Relaxed surfaces of Zr8O2N3 (C2/m)

Miller indices refer to the conventional cell with roughly a = 10.6 Å, b = 6.6 Å, c = 5.7 Å, beta = 90.8°. A slab's termination, or an adsorbate's site, needn't be the most stable one. Unless it was free, the lattice is the bulk crystal's, which may come from another functional.

A (100) slab (6 N, 4 O and 16 Zr atoms), relaxed in r2SCAN:
26
Lattice="5.6258 0 0 0 6.5364 0 0 0 25.3047" pbc="T T F"
O 5.511 0 7.776
Zr 0.837 1.606 8.736
Zr 0.837 4.93 8.736
Zr 3.713 0 8.756
Zr 3.597 3.268 8.826
N 5.504 3.268 9.974
N 2.74 1.683 10.058
N 2.74 4.853 10.058
Zr 1.823 0 11.252
Zr 4.595 1.659 11.319
Zr 1.731 3.268 11.26
Zr 4.595 4.877 11.319
O 5.569 0 12.559
O 5.617 3.268 12.746
Zr 3.83 0 14.045
Zr 0.966 1.609 13.985
Zr 0.966 4.927 13.985
Zr 3.738 3.268 14.052
N 2.82 1.585 15.246
N 2.82 4.951 15.246
N 0.057 0 15.33
Zr 1.964 0 16.479
Zr 1.847 3.268 16.549
Zr 4.723 1.662 16.568
Zr 4.723 4.875 16.568
O 0.049 3.268 17.528

A (221) slab (15 N, 10 O and 40 Zr atoms), relaxed in r2SCAN:
65
Lattice="6.1789 0 0 -2.8408 12.577 0 0 0 27.3457" pbc="T T F"
O 1.272 8.117 8.067
Zr 3.213 7.609 8.533
N 3.507 2.499 8.578
Zr 2.441 4.415 8.649
N 4.245 5.652 8.597
Zr -2.188 10.889 8.636
Zr 1.605 1.362 8.664
N -0.252 11.962 8.683
Zr -0.007 6.732 8.933
Zr 0.841 9.995 8.942
Zr 4.518 0.55 8.958
Zr -0.8 3.646 8.962
O 2.949 9.354 9.86
O 1.155 3.158 9.982
Zr 3.239 2.537 11.029
Zr 4.04 5.726 10.971
Zr -1.276 8.869 10.979
Zr -0.436 11.975 11.023
N 0.677 10.001 11.147
N 4.361 0.555 11.161
N -0.125 6.888 11.155
Zr 0.119 1.722 11.417
Zr 0.982 4.905 11.427
Zr 1.806 8.056 11.444
Zr 2.632 11.163 11.369
O 3.048 4.301 12.429
O -1.613 10.687 12.491
Zr 4.152 0.645 13.446
Zr -0.369 6.922 13.443
Zr 0.437 10.06 13.417
Zr 4.987 3.804 13.481
N 1.56 8.082 13.636
N -0.089 1.836 13.71
N 0.735 4.959 13.673
Zr 1.84 2.996 13.903
Zr 2.663 6.114 13.865
Zr 3.498 9.273 13.9
Zr -1.807 12.435 13.929
O 4.602 5.617 14.917
O 0.243 11.808 14.854
Zr -0.335 1.862 15.901
Zr 0.489 5.012 15.918
Zr 1.352 8.195 15.929
Zr 2.177 11.332 15.977
N 1.596 3.03 16.19
N 3.288 9.362 16.184
N -2.047 12.494 16.199
Zr 4.411 7.381 16.317
Zr -0.934 10.52 16.322
Zr 2.747 1.049 16.367
Zr 3.609 4.191 16.375
O 0.316 6.759 17.364
O 4.701 0.564 17.486
Zr 1.478 3.186 18.412
Zr 2.271 6.271 18.383
Zr 3.132 9.367 18.388
Zr -2.211 12.499 18.404
N 3.405 4.266 18.749
Zr -0.97 5.502 18.696
Zr -0.134 8.555 18.682
N -1.118 10.532 18.662
Zr 0.818 11.605 18.71
Zr 4.437 2.309 18.813
N 4.143 7.418 18.768
O 0.199 1.8 19.279

A (001) slab (12 N, 8 O and 32 Zr atoms), relaxed in r2SCAN:
52
Lattice="6.5364 0 0 0 10.4878 0 0 0 26.2508" pbc="T T F"
N 0 0.374 7.705
O 0 7.588 7.717
O 3.268 2.493 7.829
Zr 1.646 1.312 8.45
Zr 4.89 1.312 8.45
Zr 1.57 6.587 8.589
Zr 4.967 6.587 8.589
Zr 0 9.269 9.072
Zr 3.268 4.013 9.265
Zr 0 4.025 9.53
Zr 3.268 9.236 9.474
N 1.584 10.483 10.247
N 4.952 10.483 10.247
N 1.667 5.209 10.368
N 4.869 5.209 10.368
Zr 0 1.224 11.296
Zr 3.268 1.218 11.31
Zr 0 6.469 11.331
Zr 3.268 6.426 11.35
Zr 1.608 9.135 12.093
Zr 4.928 9.135 12.093
Zr 1.672 3.883 12.175
Zr 4.864 3.883 12.175
O 3.268 2.472 13.146
O 0 2.632 13.104
O 3.268 7.901 13.063
N 0 10.42 13.083
N 3.268 5.171 13.168
O 0 7.69 13.188
Zr 1.596 1.221 14.076
Zr 4.94 1.221 14.076
Zr 1.66 6.456 14.158
Zr 4.877 6.456 14.158
Zr 0 3.886 14.941
Zr 3.268 9.123 14.919
Zr 0 9.166 14.901
Zr 3.268 3.879 14.955
N 1.601 10.383 15.883
N 4.935 10.383 15.883
N 1.684 5.109 16.004
N 4.853 5.109 16.004
Zr 3.268 1.079 16.721
Zr 0 6.356 16.777
Zr 0 1.091 16.986
Zr 3.268 6.322 17.179
Zr 1.698 9.004 17.662
Zr 4.838 9.004 17.662
Zr 1.622 3.792 17.801
Zr 4.914 3.792 17.801
O 0 2.61 18.422
N 3.268 4.73 18.545
O 3.268 8.003 18.534

A (20-1) slab (9 N, 6 O and 24 Zr atoms), relaxed in r2SCAN with the first 13 atoms held:
39
Lattice="6.5364 0 0 -3.2682 7.6428 0 0 0 25.2515" pbc="T T F"
Zr -1.597 5.665 11.36
Zr 1.597 5.665 11.36
N 0 4.093 11.668
Zr 1.597 2.521 11.977
Zr 4.939 2.521 11.977
Zr 0 0.037 13.305
Zr 3.268 0.061 13.325
O 3.268 2.358 13.511
N -1.617 6.14 13.598
N 1.617 6.14 13.598
O 0 2.278 13.686
Zr 0 4.575 13.872
Zr 3.268 4.6 13.892
Zr 1.556 1.586 7.684
Zr 4.98 1.586 7.684
N 3.268 7.627 7.676
Zr -1.682 6.172 8.211
Zr 1.682 6.172 8.211
Zr 0 3.629 9.482
Zr 3.268 3.601 9.478
O 0 5.889 9.582
N 1.618 2.061 9.785
N 4.919 2.061 9.785
O 3.268 5.827 9.765
Zr 3.268 0.496 10.042
Zr 0 0.474 10.079
Zr 1.66 2.126 15.201
Zr 4.876 2.126 15.201
N 3.268 0.557 15.54
Zr -1.606 6.581 15.836
Zr 1.606 6.581 15.836
Zr 3.268 4.107 17.113
Zr 0 4.139 17.17
O 3.268 6.469 17.302
N 1.649 2.676 17.498
N 4.887 2.676 17.498
O 0 6.381 17.494
Zr 3.268 0.946 17.628
Zr 0 1.013 17.553
